Relaxed structures from a DFT study of one Zr atom on free-standing graphene with a six-atom hole (one ring) whose 6 rim atoms are replaced by O

They can include metastable forms and reference structures, such as a clean host or a free molecule. Learned potentials proposed many of the starting structures, and made any amorphous part.

A slab (C60O6Zr, net moment 2 μB), relaxed in r2SCAN+rVV10:
67
Lattice="14.7285 0 0 -7.3642 12.7552 0 0 0 14" pbc="T T F"
O 12.309 1.411 6.021
O 0.013 2.814 6.021
C 3.659 0.716 6.1
C 6.134 0.719 6.106
C 8.612 0.719 6.106
C 11.078 0.696 6.084
O 2.458 1.428 6.095
C 4.898 1.415 6.103
C 7.373 1.431 6.107
C 9.848 1.414 6.1
C 2.452 2.813 6.09
C 4.911 2.842 6.103
C 7.374 2.842 6.105
C 9.835 2.841 6.102
C 12.293 2.828 6.1
C -1.206 3.537 6.101
C 1.248 3.523 6.083
C 3.678 3.545 6.101
C 8.607 3.55 6.103
C 11.06 3.549 6.103
C 6.137 3.551 6.105
C 1.241 4.948 6.099
C -1.214 4.966 6.104
C 3.687 4.965 6.104
C 6.142 4.978 6.106
C 8.604 4.979 6.104
C 11.058 4.972 6.1
C -2.445 5.679 6.101
C 0.012 5.673 6.103
C 2.461 5.671 6.106
C 4.922 5.683 6.106
C 7.374 5.697 6.106
C 9.825 5.686 6.102
C -2.447 7.105 6.103
C 0.012 7.091 6.104
C 2.464 7.101 6.107
C 4.925 7.114 6.107
C 7.374 7.117 6.106
C 9.821 7.118 6.104
C -3.685 7.824 6.104
C -1.224 7.808 6.105
C 1.242 7.805 6.106
C 3.7 7.817 6.106
C 6.145 7.837 6.107
C 8.599 7.839 6.105
C -3.699 9.243 6.105
C -1.231 9.232 6.106
C 1.246 9.231 6.106
C 3.715 9.236 6.104
C 6.162 9.263 6.105
C 8.584 9.266 6.106
C -2.46 9.942 6.106
C 0.008 9.94 6.106
C 2.474 9.937 6.104
O 7.371 9.948 6.107
C -4.927 9.969 6.106
C 4.941 9.961 6.101
C 0.008 11.349 6.106
O -4.911 11.361 6.106
C -2.47 11.367 6.106
C 2.481 11.358 6.101
O 4.924 11.356 6.097
C -3.712 12.065 6.104
C -1.233 12.062 6.106
C 1.247 12.059 6.104
C 3.727 12.053 6.091
Zr -1.114 1.964 7.979

A slab (C60O6Zr), relaxed in r2SCAN+rVV10:
67
Lattice="14.7285 0 0 -7.3642 12.7552 0 0 0 14" pbc="T T F"
C 3.648 0.702 0.019
C 6.125 0.71 0.02
C 8.607 0.709 0.02
C 11.079 0.698 0.02
O 2.428 1.402 0.02
C 4.887 1.408 0.02
C 7.367 1.42 0.02
C 9.846 1.41 0.02
O 12.314 1.392 0.02
O 0 2.797 0.019
C 2.43 2.808 0.019
C 4.899 2.83 0.02
C 7.367 2.833 0.02
C 9.835 2.83 0.02
C 12.307 2.814 0.02
C -1.214 3.509 0.019
C 1.222 3.505 0.019
C 3.663 3.53 0.02
C 6.13 3.54 0.02
C 8.604 3.541 0.02
C 11.073 3.527 0.02
C -1.222 4.935 0.019
C 1.227 4.934 0.019
C 3.676 4.951 0.02
C 6.135 4.966 0.02
C 8.598 4.965 0.02
C 11.058 4.951 0.02
C -2.447 5.658 0.019
C 0.003 5.656 0.019
C 2.451 5.657 0.019
C 4.912 5.671 0.02
C 7.367 5.683 0.02
C 9.822 5.671 0.02
C -2.453 7.089 0.019
C 0.002 7.076 0.019
C 2.456 7.088 0.019
C 4.917 7.101 0.02
C 7.367 7.104 0.02
C 9.815 7.103 0.02
C -3.689 7.808 0.019
C -1.229 7.795 0.019
C 1.233 7.794 0.019
C 3.692 7.808 0.019
C 6.143 7.822 0.02
C 8.59 7.827 0.02
C -3.702 9.232 0.019
C -1.235 9.22 0.019
C 1.238 9.219 0.019
C 3.703 9.229 0.019
C 6.144 9.249 0.019
C 8.59 9.253 0.019
C -2.466 9.931 0.019
C 0.001 9.927 0.019
C 2.468 9.929 0.019
C 4.939 9.941 0.019
C -4.934 9.951 0.019
O 7.362 9.97 0.019
C 0.001 11.34 0.019
C 2.48 11.35 0.019
O -4.943 11.36 0.019
C -2.48 11.353 0.019
O 4.948 11.362 0.019
C -3.717 12.062 0.019
C -1.24 12.051 0.019
C 1.242 12.05 0.019
C 3.712 12.063 0.019
Zr 7.14 12.627 0.019

A slab (C60O6Zr, net moment 2 μB), relaxed in r2SCAN+rVV10:
67
Lattice="14.7285 0 0 -7.3642 12.7552 0 0 0 14" pbc="T T F"
O 13.325 0.814 5.899
Zr 13.246 0.855 7.634
C 11.053 0.605 7.981
C 8.588 0.702 8.045
C 7.349 1.419 8.047
C 9.846 1.372 8.002
C 7.365 2.827 8.035
C 9.853 2.812 7.996
C 12.364 2.876 7.991
C 6.123 3.537 8.046
C 8.617 3.526 8.021
C 11.096 3.538 8.01
C 6.125 4.964 8.048
C 8.596 4.959 8.039
C 7.36 5.68 8.047
C 3.619 0.717 8.066
C 6.101 0.715 8.061
O 2.42 1.431 8.069
C 4.867 1.412 8.06
C 2.423 2.825 8.066
C 4.891 2.837 8.055
O -0.014 2.878 8.089
C 1.215 3.534 8.072
C 3.653 3.543 8.062
C -1.246 3.635 8.07
C -1.224 5.024 8.1
C 1.221 4.96 8.084
C 3.666 4.958 8.064
C 11.047 4.963 8.055
C -2.468 5.698 8.084
C 0.002 5.705 8.101
C 2.442 5.668 8.076
C 4.905 5.669 8.057
C 9.807 5.677 8.054
C -2.48 7.12 8.09
C -0.015 7.105 8.099
C 2.436 7.094 8.081
C 4.901 7.097 8.062
C 7.351 7.097 8.056
C 9.793 7.11 8.067
C -3.719 7.829 8.08
C -1.258 7.815 8.098
C 1.214 7.8 8.092
C 3.674 7.802 8.072
C 6.12 7.816 8.059
C 8.572 7.83 8.062
C -3.739 9.244 8.081
C -1.274 9.236 8.093
C 1.201 9.212 8.093
C 3.677 9.214 8.076
C 6.127 9.24 8.061
C 8.551 9.258 8.067
C -2.501 9.944 8.085
C -0.035 9.933 8.092
C 2.422 9.896 8.091
C 4.908 9.932 8.064
O 7.332 9.94 8.065
C -4.967 9.969 8.074
C -0.044 11.339 8.081
C 2.399 11.299 8.087
O 4.862 11.324 8.078
O -4.957 11.363 8.079
C -2.514 11.367 8.077
C 1.193 12.039 8.072
C 3.591 12.013 8.058
C -3.755 12.068 8.072
C -1.278 12.057 8.073

A slab (C60O6Zr, net moment 2 μB), relaxed in r2SCAN+rVV10:
67
Lattice="14.7285 0 0 -7.3642 12.7552 0 0 0 14" pbc="T T F"
C 10.856 0.683 6.15
C 3.492 12.071 6.15
C 9.753 1.43 6.622
C 2.389 11.325 6.622
Zr 12.767 0 6.681
C 8.531 0.717 6.729
C 1.167 12.039 6.729
C 7.314 1.416 6.936
C -0.05 11.34 6.937
C 6.076 0.707 7.01
C 7.351 2.821 7.024
C 9.833 2.805 6.983
C -0.013 9.935 7.027
C 2.469 9.95 6.984
C -1.288 12.049 7.011
C 3.606 0.705 7.139
C 4.85 1.403 7.089
C 4.883 2.829 7.111
C 6.116 3.53 7.096
C 8.606 3.516 7.067
C 8.609 4.936 7.143
C 6.132 4.952 7.14
C 9.832 5.639 7.142
C 2.468 7.117 7.143
C -1.232 7.804 7.145
C 1.245 7.82 7.146
C -1.249 9.226 7.101
C 1.241 9.24 7.07
C -2.481 9.927 7.114
C -2.514 11.353 7.091
C -3.758 12.051 7.139
O 2.414 1.428 7.185
C 2.427 2.826 7.184
C 1.228 3.548 7.217
C 3.655 3.541 7.152
C 11.094 3.495 7.177
C 11.072 4.923 7.159
C -1.203 4.99 7.174
C 1.245 4.973 7.182
C 3.678 4.959 7.157
C 7.378 5.649 7.152
C -2.443 5.666 7.175
C 0.022 5.701 7.168
C 2.465 5.686 7.16
C 4.915 5.664 7.158
C -2.449 7.092 7.162
C 0.013 7.107 7.157
C 4.921 7.089 7.171
C 7.386 7.055 7.163
C 9.829 7.07 7.159
C -3.687 7.797 7.16
C 3.708 7.832 7.158
C 6.162 7.766 7.17
C 8.609 7.783 7.179
C -3.709 9.215 7.154
C 8.592 9.208 7.214
C 3.73 9.26 7.177
C -4.937 9.93 7.184
O -4.95 11.327 7.184
O 0.019 2.883 7.285
C -1.18 3.594 7.262
C 6.184 9.162 7.259
O 7.383 9.872 7.282
C 12.374 2.851 7.41
C 5.01 9.905 7.409
O 12.551 1.596 7.849
O 5.188 11.159 7.85

A slab (C60O6Zr, net moment 2 μB), relaxed in r2SCAN+rVV10:
67
Lattice="14.7285 0 0 -7.3642 12.7552 0 0 0 14" pbc="T T F"
O 2.411 1.395 6.023
O -0.021 2.798 6.02
C 3.642 0.68 6.087
C 6.109 0.703 6.109
C 8.587 0.703 6.108
C 11.063 0.7 6.102
C 4.873 1.399 6.102
C 7.349 1.415 6.109
C 9.823 1.399 6.105
O 12.263 1.412 6.095
C 2.428 2.812 6.101
C 4.886 2.825 6.104
C 7.347 2.826 6.107
C 9.81 2.825 6.105
C 12.269 2.798 6.091
C -1.255 3.508 6.084
C 1.198 3.522 6.1
C 3.661 3.534 6.104
C 6.114 3.534 6.105
C 8.585 3.535 6.107
C 11.044 3.529 6.102
C -1.248 4.933 6.1
C 11.034 4.949 6.105
C 1.207 4.951 6.103
C 3.663 4.955 6.1
C 6.117 4.963 6.104
C 8.579 4.961 6.107
C -2.468 5.656 6.106
C -0.019 5.657 6.102
C 2.437 5.663 6.101
C 4.896 5.67 6.102
C 7.347 5.681 6.106
C 9.799 5.666 6.106
C -2.472 7.085 6.107
C -0.019 7.075 6.103
C 2.44 7.089 6.102
C 4.9 7.101 6.102
C 7.348 7.1 6.106
C 9.796 7.098 6.107
C -3.707 7.801 6.107
C -1.249 7.789 6.105
C 1.217 7.792 6.103
C 3.677 7.808 6.103
C 6.122 7.823 6.104
C 8.576 7.821 6.106
C -3.723 9.22 6.104
C -1.254 9.215 6.106
C 1.224 9.216 6.106
C 3.692 9.226 6.105
C 6.138 9.25 6.105
C 8.56 9.246 6.105
C -4.948 9.944 6.102
C -2.481 9.922 6.105
C -0.015 9.924 6.107
C 2.453 9.926 6.106
O 7.35 9.932 6.106
C 4.919 9.953 6.106
O -4.931 11.339 6.099
C -2.488 11.342 6.103
C -0.015 11.333 6.108
O 4.904 11.344 6.107
C 2.462 11.351 6.108
C -3.734 12.037 6.094
C -1.254 12.044 6.107
C 1.226 12.046 6.108
C 3.705 12.049 6.106
Zr 1.108 1.949 7.98
